Relaxed structures: Ibam Ba2ZnSb2(010) on Pbca HfO2(010)

1 cell of Ba2ZnSb2(010) on 2 of HfO2(010), with [100] along [10-1]; the film is strained by +4.8% and −0.1% in the plane and −0.8% along its normal. The learned potential PET-MAD placed the film on the substrate, for up to three pairs of terminations. DFT then relaxed up to 6 Å on each side of the interface, with the rest of the substrate held and the rest of the film rigid, and the same atoms of each slab alone.

The interface (16 Ba, 32 Hf, 64 O, 16 Sb and 8 Zn atoms), relaxed in r2SCAN+rVV10:
136
Lattice="5.037 5.2138 0 -5.037 5.2138 0 0 0 60.48" pbc="T T F"
O -2.98 3.417 7.184
O 2.057 3.417 7.184
O -0.464 4.408 7.187
O -0.464 9.621 7.187
Hf -1.346 2.945 8.193
Hf -3.865 4.876 8.192
Hf 1.172 4.876 8.192
Hf -1.346 8.159 8.193
O -0.033 1.41 9.001
O -2.551 6.411 9
O 2.486 6.411 9
O -0.033 6.624 9.001
O -2.48 3.921 9.613
O 0.038 3.901 9.613
O 2.557 3.921 9.613
O 0.038 9.114 9.613
Hf 1.271 2.375 10.448
Hf -1.247 5.445 10.448
Hf 3.79 5.445 10.448
Hf 1.271 7.589 10.448
O 0.634 0.657 11.391
O -1.885 1.951 11.392
O 0.634 5.871 11.391
O -1.885 7.165 11.392
O 0.655 3.249 12.207
O -1.864 4.573 12.206
O 3.173 4.573 12.206
O 0.655 8.463 12.207
Hf -1.23 2.79 13.148
Hf -3.749 5.031 13.148
Hf 1.288 5.031 13.148
Hf -1.23 8.004 13.148
O -0.012 1.242 14.061
O -0.012 6.456 14.061
O -2.531 6.579 14.061
O 2.506 6.579 14.061
O -2.506 3.849 14.53
O 2.531 3.849 14.53
O 0.012 3.972 14.53
O 0.012 9.185 14.53
Hf 1.23 2.424 15.444
Hf -1.288 5.397 15.444
Hf 3.749 5.397 15.444
Hf 1.23 7.638 15.444
O -0.662 1.962 16.378
O -3.181 5.859 16.378
O 1.856 5.859 16.378
O -0.662 7.176 16.378
O 1.856 3.252 17.197
O -0.662 4.569 17.197
O 4.375 4.569 17.197
O 1.856 8.466 17.197
Hf -1.288 2.79 18.131
Hf -3.807 5.031 18.131
Hf 1.23 5.031 18.131
Hf -1.288 8.004 18.131
O 0.012 1.365 19.045
O -2.506 6.456 19.045
O 2.531 6.456 19.045
O 0.012 6.579 19.045
O -0.012 3.849 19.514
O -2.531 3.972 19.514
O 2.506 3.972 19.514
O -0.012 9.063 19.514
Hf 1.288 2.424 20.428
Hf -1.23 5.397 20.428
Hf 3.807 5.397 20.428
Hf 1.288 7.638 20.428
O -1.87 1.958 21.372
O -4.372 5.853 21.351
O 0.665 5.856 21.371
O -1.845 7.188 21.353
O 0.659 3.259 22.205
O -1.885 4.546 22.164
O 3.175 4.574 22.181
O 0.641 8.467 22.181
Hf -1.258 2.811 23.119
Hf -3.779 4.98 23.115
Hf 1.305 5.034 23.136
Hf -1.225 8.045 23.116
O 0.004 1.251 23.944
O -2.487 6.519 23.915
O 0.029 6.518 23.997
O 2.558 6.541 24.046
O -2.534 3.84 24.535
O 2.519 3.812 24.529
O -0.018 4.019 24.553
O -0.007 9.198 24.592
Hf 1.182 2.332 25.204
Hf -1.338 5.526 25.374
Hf 1.253 7.542 25.432
Hf 3.739 5.449 25.614
O -0.372 1.796 26.396
O 2.018 5.975 26.419
O -2.925 6.226 26.365
O -0.379 6.9 26.442
Ba 1.06 1.444 28.631
Sb -2.104 3.514 28.59
Sb 3.592 4.163 28.649
Ba 0.543 6.01 28.634
Zn 0.772 9.011 30.248
Zn 3.302 6.453 30.287
Sb 1.018 6.751 31.94
Sb 0.513 0.958 31.961
Ba 3.079 3.651 32.235
Ba -1.556 4.061 32.241
Ba 0.515 1.02 35.465
Ba 1.002 6.718 35.465
Sb 3.05 3.608 35.827
Sb -1.534 4.131 35.828
Zn 0.761 3.868 37.359
Zn -1.757 6.474 37.397
Sb 0.985 1.524 38.929
Sb 0.532 6.213 38.928
Ba -2.003 3.626 39.291
Ba 3.522 4.111 39.291
Ba 1.002 1.504 42.494
Ba 0.515 6.234 42.494
Sb -1.987 3.608 42.856
Sb 3.503 4.131 42.858
Zn 3.28 6.474 44.426
Zn 0.761 9.082 44.389
Sb 0.532 1 45.958
Sb 0.985 6.738 45.958
Ba 3.034 3.626 46.32
Ba -1.515 4.111 46.32
Ba 0.511 1.013 49.485
Ba 1.01 6.736 49.485
Sb 3.07 3.602 49.884
Sb -1.545 4.148 49.885
Zn 0.766 3.879 51.35
Zn -1.755 6.484 51.417
Sb 0.973 1.544 52.936
Sb 0.552 6.214 52.938
Ba -1.941 3.678 53.268
Ba 3.471 4.068 53.269

The strained slab of Ibam Ba2ZnSb2(010) alone (16 Ba, 16 Sb and 8 Zn atoms), relaxed in r2SCAN+rVV10:
40
Lattice="5.037 5.2138 0 -5.037 5.2138 0 0 0 38.4" pbc="T T F"
Ba 0.942 1.459 6.841
Ba 0.57 6.29 6.84
Sb -1.966 3.61 7.117
Sb 3.477 4.139 7.116
Zn 0.755 9.089 8.639
Zn 3.275 6.482 8.712
Sb 0.546 0.997 10.22
Sb 0.965 6.752 10.22
Ba 3.041 3.641 10.568
Ba -1.53 4.108 10.569
Ba 0.509 1.02 13.772
Ba 0.997 6.718 13.772
Sb 3.045 3.607 14.134
Sb -1.539 4.13 14.136
Zn 0.755 3.868 15.667
Zn -1.763 6.474 15.704
Sb 0.98 1.524 17.236
Sb 0.527 6.213 17.236
Ba -2.008 3.626 17.598
Ba 3.517 4.111 17.598
Ba 0.997 1.504 20.802
Ba 0.509 6.234 20.802
Sb -1.992 3.607 21.164
Sb 3.498 4.13 21.165
Zn 3.275 6.474 22.734
Zn 0.755 9.082 22.696
Sb 0.527 0.999 24.265
Sb 0.98 6.737 24.265
Ba 3.029 3.626 24.627
Ba -1.52 4.111 24.628
Ba 0.506 1.013 27.792
Ba 1.004 6.736 27.792
Sb 3.065 3.602 28.191
Sb -1.55 4.148 28.193
Zn 0.76 3.878 29.657
Zn -1.76 6.483 29.724
Sb 0.968 1.544 31.243
Sb 0.547 6.213 31.246
Ba -1.946 3.678 31.576
Ba 3.465 4.068 31.577
